Relaxed structures from a DFT study of an O vacancy holding one H in amorphous In-Sn oxide (In:Sn = 9:1)

They can include metastable forms and reference structures, such as a clean host or a free molecule. Learned potentials proposed many of the starting structures, and made any amorphous part.

A periodic cell (HIn54O92Sn6, charge -1), relaxed in r2SCAN:
153
Lattice="12.6639 0 0 0 12.6639 0 0 0 12.6639" pbc="T T T"
O 11.238 6.231 0.012
O 0.433 4.377 0.238
In 10.864 4.172 0.268
O 11.565 2.116 0.505
O 8.742 3.754 0.515
O 5.001 10.335 0.453
O 3.369 2.74 0.618
In 7.281 5.341 0.647
O 11.336 11.579 0.614
In 4.033 4.819 0.738
In 1.222 2.458 0.808
In 5.332 8.27 0.888
O 1.625 0.409 0.983
O 6.13 2.056 1.144
In 10.219 0.59 1.164
O 7.334 9.005 1.285
In 10.55 7.708 1.357
O 5.507 6.226 1.455
O 1.808 10.313 1.528
In 7.117 11.297 1.716
O 2.273 5.965 1.752
In 1.875 8.197 1.869
In 0.319 11.793 1.897
O 8.334 0.52 1.971
In 3.73 10.928 2.104
O 8.881 6.65 2.184
In 0.255 5.409 2.253
O 12.453 7.458 2.27
In 4.425 1.903 2.356
O 11.068 4.425 2.441
O 3.916 8.709 2.399
O 5.404 12.171 2.461
Sn 7.568 2.306 2.571
O 7.252 4.397 2.635
O 4.383 4.074 2.743
O 1.006 3.372 2.779
O 10.261 9.112 2.89
O 11.403 0.584 2.971
In 8.187 8.469 3.286
O 3.273 0.593 3.403
In 9.231 4.96 3.386
In 5.709 5.665 3.535
In 11.727 2.577 3.564
O 7.612 10.508 3.601
O 9.15 2.804 3.749
In 2.653 4.645 3.694
O 6.103 1.839 3.9
O 6.341 7.629 3.883
O 0.725 11.62 3.878
O 1.37 8.528 4.064
In 11.836 8.57 4.142
O 3.661 6.618 4.346
O 4.014 10.607 4.335
O 0.969 5.699 4.481
In 4.66 8.595 4.565
In 5.248 12.389 4.556
In 2.319 1.244 5.113
O 0.259 1.597 5.098
O 10.9 6.93 5.072
In 1.912 10.462 5.108
In 11.882 12.261 5.128
O 3.125 3.29 5.178
O 11.216 3.62 5.295
O 8.617 5.351 5.316
O 5.691 4.876 5.42
O 8.684 8.592 5.413
Sn 2.066 7.156 5.483
In 8.396 10.721 5.505
In 5.585 2.836 5.702
O 12.305 9.997 5.661
O 4.4 1.089 5.939
In 12.036 5.444 5.941
O 6.779 12.021 5.949
O 9.906 12.141 5.912
O 2.866 8.892 6.144
In 9.258 3.436 6.193
O 2.142 12.133 6.333
Sn 9.276 6.919 6.455
O 7.405 2.694 6.774
O 0.538 7.269 6.938
O 5.195 8.091 6.863
O 3.061 6.089 6.992
In 12.482 2.416 7.058
In 2.862 3.966 7.122
In 5.443 5.987 7.145
O 12.253 0.234 7.223
O 0.659 4.449 7.211
O 10.346 5.159 7.339
O 2.124 2.042 7.534
O 10.327 2.121 7.51
In 12.202 9.094 7.568
O 7.736 10.2 7.614
O 7.579 6.725 7.708
In 3.536 0.272 7.758
O 10.34 8.066 7.783
O 4.606 11.082 7.764
Sn 10.298 0.11 7.892
O 4.994 3.954 7.878
Sn 6.522 11.889 7.949
In 3.505 9.29 8.079
O 10.969 10.787 8.15
In 6.553 8.591 8.342
O 5.512 0.882 8.38
O 1.353 9.981 8.453
In 1.507 6.215 8.562
O 8.425 0.11 8.706
In 6.574 2.581 8.696
In 9.401 9.616 8.827
In 0.503 11.884 8.828
O 12.47 2.848 9.222
O 2.521 4.501 9.232
In 11.146 4.561 9.209
O 2.243 0.202 9.475
O 5.513 6.311 9.485
O 2.626 7.788 9.545
In 1.965 2.471 9.661
O 4.986 9.175 9.667
O 11.382 0.058 9.789
O 7.624 4.015 9.754
In 7.764 6.155 9.892
O 7.979 8.458 9.915
O 6.564 11.381 9.942
O 9.823 6.015 9.957
In 4.496 4.548 10.129
O 0.024 5.999 10.074
O 11.975 8.984 10.089
O 4.056 2.536 10.241
In 1.415 9.23 10.636
O 9.384 10.768 10.57
O 6.954 1.486 10.81
Sn 8.119 12.374 10.804
O 10.45 3.483 10.921
In 11.045 7.311 10.88
H 3.045 10.349 10.942
In 11.626 1.73 10.959
In 4.389 7.534 10.95
In 4.934 10.893 11.129
O 0.645 11.173 11.066
In 8.434 2.878 11.33
O 1.07 1.782 11.41
In 11.267 10.701 11.4
O 3.268 5.648 11.602
O 9.477 0.942 11.715
In 2.132 12.572 11.666
O 4.187 0.055 11.849
In 5.111 1.966 11.942
In 1.218 5.973 11.883
O 7.648 6.806 11.92
O 5.672 4.214 12.024
In 8.13 9.054 11.973
O 10.224 8.818 12.256
O 1.35 7.983 12.352
O 7.63 11.199 12.389

A periodic cell (HIn54O92Sn6, charge -1), relaxed in HSE06:
153
Lattice="12.6639 0 0 0 12.6639 0 0 0 12.6639" pbc="T T T"
O 11.212 6.226 0.021
O 0.428 4.402 0.232
In 10.847 4.174 0.258
O 4.966 10.305 0.393
O 11.566 2.131 0.461
O 8.73 3.76 0.465
O 3.352 2.76 0.63
In 7.207 5.273 0.584
In 3.994 4.837 0.744
O 11.344 11.575 0.658
In 1.212 2.479 0.783
In 5.327 8.252 0.858
O 1.588 0.435 0.953
In 10.245 0.611 1.16
O 6.095 2.033 1.161
O 7.306 8.988 1.291
O 5.495 6.215 1.446
In 10.55 7.689 1.387
O 1.827 10.319 1.568
In 7.179 11.294 1.732
O 2.266 5.965 1.77
O 8.352 0.552 1.944
In 1.871 8.197 1.871
In 0.346 11.805 1.905
In 3.777 10.869 2.082
In 0.248 5.403 2.237
O 8.91 6.667 2.251
O 12.465 7.444 2.268
In 4.399 1.965 2.371
O 11.06 4.414 2.427
O 3.919 8.679 2.372
O 5.442 12.078 2.489
Sn 7.544 2.297 2.573
O 7.24 4.391 2.591
O 4.362 4.104 2.749
O 1.008 3.39 2.762
O 10.289 9.093 2.905
O 11.417 0.637 2.959
In 8.198 8.456 3.305
O 3.312 0.618 3.413
In 9.212 4.936 3.371
In 5.722 5.67 3.518
In 11.775 2.595 3.571
O 7.729 10.507 3.582
In 2.645 4.68 3.707
O 9.089 2.817 3.762
O 6.089 1.845 3.896
O 6.333 7.632 3.886
O 0.697 11.617 3.883
O 1.372 8.53 4.072
In 11.851 8.57 4.145
O 4.008 10.579 4.323
O 3.648 6.636 4.367
O 0.97 5.719 4.492
In 4.646 8.579 4.552
In 5.213 12.392 4.554
In 2.336 1.262 5.112
O 0.276 1.608 5.111
O 10.941 6.974 5.144
In 1.917 10.468 5.092
In 11.888 12.269 5.143
O 3.1 3.306 5.168
O 11.206 3.641 5.26
O 8.665 5.363 5.315
O 5.695 4.883 5.403
O 8.669 8.584 5.433
Sn 2.058 7.17 5.502
In 8.393 10.713 5.518
In 5.61 2.845 5.701
O 12.318 9.996 5.654
O 4.417 1.114 5.943
In 12.039 5.434 5.939
O 9.918 12.108 5.926
O 6.741 11.965 5.951
In 9.268 3.443 6.181
O 2.858 8.903 6.157
O 2.193 12.144 6.285
Sn 9.293 6.929 6.467
O 7.413 2.725 6.783
O 5.197 8.075 6.88
O 3.054 6.086 6.989
O 0.554 7.274 6.962
In 12.492 2.403 7.067
In 2.859 3.971 7.11
In 5.439 5.984 7.136
O 12.267 0.217 7.213
O 0.663 4.436 7.19
O 10.364 5.157 7.345
O 2.144 2.049 7.536
O 10.342 2.099 7.453
In 12.192 9.098 7.536
O 7.734 10.197 7.638
O 7.59 6.723 7.72
In 3.533 0.275 7.752
O 10.334 8.091 7.799
O 4.595 11.096 7.81
Sn 10.308 0.107 7.888
O 4.991 3.958 7.856
Sn 6.521 11.882 7.961
In 3.504 9.293 8.083
O 10.988 10.784 8.173
In 6.566 8.579 8.342
O 5.528 0.883 8.369
O 1.314 9.973 8.466
In 1.52 6.219 8.564
O 8.439 0.08 8.708
In 6.556 2.594 8.688
In 9.405 9.636 8.851
In 0.463 11.867 8.857
O 12.476 2.876 9.207
O 2.523 4.498 9.219
In 11.164 4.582 9.208
O 2.212 0.2 9.454
O 5.509 6.287 9.491
O 2.621 7.797 9.547
In 1.974 2.472 9.643
O 4.994 9.164 9.646
O 11.38 0.124 9.741
O 7.6 4 9.774
O 9.826 6.02 9.948
In 7.769 6.143 9.887
O 7.983 8.468 9.933
O 6.564 11.393 9.957
In 4.478 4.553 10.139
O 0.031 6.01 10.072
O 4.064 2.548 10.246
O 11.961 8.975 10.184
In 1.4 9.23 10.636
O 9.427 10.788 10.579
O 6.962 1.466 10.834
Sn 8.131 12.356 10.816
In 11.639 1.752 10.933
O 10.455 3.488 10.902
In 11.022 7.299 10.904
In 4.394 7.538 10.932
H 3.027 10.36 10.873
In 4.908 10.898 11.097
O 0.62 11.178 11.081
In 8.458 2.845 11.304
O 1.077 1.807 11.387
In 11.26 10.634 11.488
O 3.249 5.645 11.6
In 2.11 12.587 11.647
O 9.484 0.931 11.71
O 4.158 0.058 11.816
In 5.106 1.953 11.944
In 1.213 5.989 11.873
O 7.649 6.762 11.914
O 5.629 4.201 12.042
In 8.104 9.017 11.996
O 10.185 8.793 12.295
O 1.364 7.985 12.356
O 7.67 11.176 12.406
